Relaxed crystal structures

K4Cu4OCl10 (C2/c), relaxed in r2SCAN+U:
{"group": "C2/c", "cell": {"a": 14.686, "b": 14.936, "c": 8.907, "beta": 104.22}, "sites": [["K", "8f", 0.1276, 0.0756, 0.1303], ["K", "8f", 0.1577, 0.3731, 0.3774], ["Cu", "8f", 0.062, 0.2082, 0.6303], ["Cu", "8f", 0.0941, 0.3572, 0.8835], ["O", "4e", 0, 0.7171, 0.25], ["Cl", "4e", 0, 0.5215, 0.25], ["Cl", "4e", 0, 0.9148, 0.25], ["Cl", "8f", 0.0503, 0.276, 0.0841], ["Cl", "8f", 0.1223, 0.1171, 0.4784], ["Cl", "8f", 0.1966, 0.2948, 0.728], ["Cl", "8f", 0.2063, 0.4391, 0.0425]]}

KCuCl3 (Pnma), relaxed in r2SCAN+U:
{"group": "Pnma", "cell": {"a": 7.508, "b": 9.334, "c": 6.878}, "sites": [["K", "4c", 0.0769, 0.25, 0.9825], ["Cu", "4b", 0, 0, 0.5], ["Cl", "4c", 0.5118, 0.25, 0.061], ["Cl", "8d", 0.3269, 0.0326, 0.74]]}

CuCl2 (I-42d), relaxed in r2SCAN+U:
{"group": "I-42d", "cell": {"a": 6.46, "c": 7.095}, "sites": [["Cu", "4a", 0, 0, 0], ["Cl", "8d", 0.201, 0.25, 0.125]]}

Cu2OCl2 (Fddd), relaxed in r2SCAN+U:
{"group": "Fddd", "origin": 2, "cell": {"a": 7.608, "b": 9.529, "c": 9.731}, "sites": [["Cu", "16c", 0, 0, 0], ["O", "8a", 0.125, 0.125, 0.125], ["Cl", "16g", 0.125, 0.125, 0.8268]]}

CuCl2 (I41/a), relaxed in r2SCAN+U:
{"group": "I4_1/a", "origin": 2, "cell": {"a": 7.372, "c": 9.653}, "sites": [["Cu", "8c", 0, 0, 0], ["Cl", "16f", 0.2381, 0.2069, 0.0145]]}

CuCl2 (I41/a), relaxed in r2SCAN:
{"group": "I4_1/a", "origin": 2, "cell": {"a": 7.39, "c": 9.666}, "sites": [["Cu", "8c", 0, 0, 0], ["Cl", "16f", 0.2378, 0.2042, 0.0157]]}

CuCl2 (P21/c), relaxed in r2SCAN+U:
{"group": "P2_1/c", "cell": {"a": 3.932, "b": 5.558, "c": 6.237, "beta": 117.81}, "sites": [["Cu", "2a", 0, 0, 0], ["Cl", "4e", 0.2398, 0.3209, 0.2679]]}

KCuCl3 (P42/mbc), relaxed in r2SCAN+U:
{"group": "P4_2/mbc", "cell": {"a": 7.094, "c": 9.413}, "sites": [["K", "4b", 0, 0, 0.25], ["Cu", "4c", 0, 0.5, 0], ["Cl", "4d", 0, 0.5, 0.25], ["Cl", "8h", 0.2312, 0.2859, 0]]}

KCuCl3 (Ibam), relaxed in r2SCAN+U:
{"group": "Ibam", "cell": {"a": 7.239, "b": 6.951, "c": 9.438}, "sites": [["K", "4a", 0, 0, 0.25], ["Cu", "4d", 0.5, 0, 0], ["Cl", "4b", 0.5, 0, 0.25], ["Cl", "8j", 0.1965, 0.2528, 0]]}

K2CuCl4 (P42/mnm), relaxed in r2SCAN+U:
{"group": "P4_2/mnm", "cell": {"a": 6.27, "c": 10.5}, "sites": [["K", "4d", 0, 0.5, 0.25], ["Cu", "2a", 0, 0, 0], ["Cl", "4e", 0, 0, 0.2173], ["Cl", "4f", 0.2548, 0.2548, 0]]}

Cu3OCl2 (C2/c), relaxed in r2SCAN+U:
{"group": "C2/c", "cell": {"a": 7.85, "b": 10.017, "c": 6.281, "beta": 130.31}, "sites": [["Cu", "4a", 0, 0, 0], ["Cu", "4d", 0.25, 0.25, 0.5], ["Cu", "4e", 0, 0.4533, 0.25], ["O", "4e", 0, 0.1233, 0.25], ["Cl", "8f", 0.7052, 0.1164, 0.6108]]}

KCuCl3 (Cmcm), relaxed in r2SCAN+U:
{"group": "Cmcm", "cell": {"a": 10.307, "b": 9.96, "c": 9.211}, "sites": [["K", "8g", 0.2461, 0.2462, 0.25], ["Cu", "4a", 0, 0, 0], ["Cu", "4b", 0, 0.5, 0], ["Cl", "4c", 0, 0.0422, 0.25], ["Cl", "4c", 0, 0.4458, 0.25], ["Cl", "8e", 0.219, 0, 0], ["Cl", "8f", 0, 0.2804, 0.5464]]}
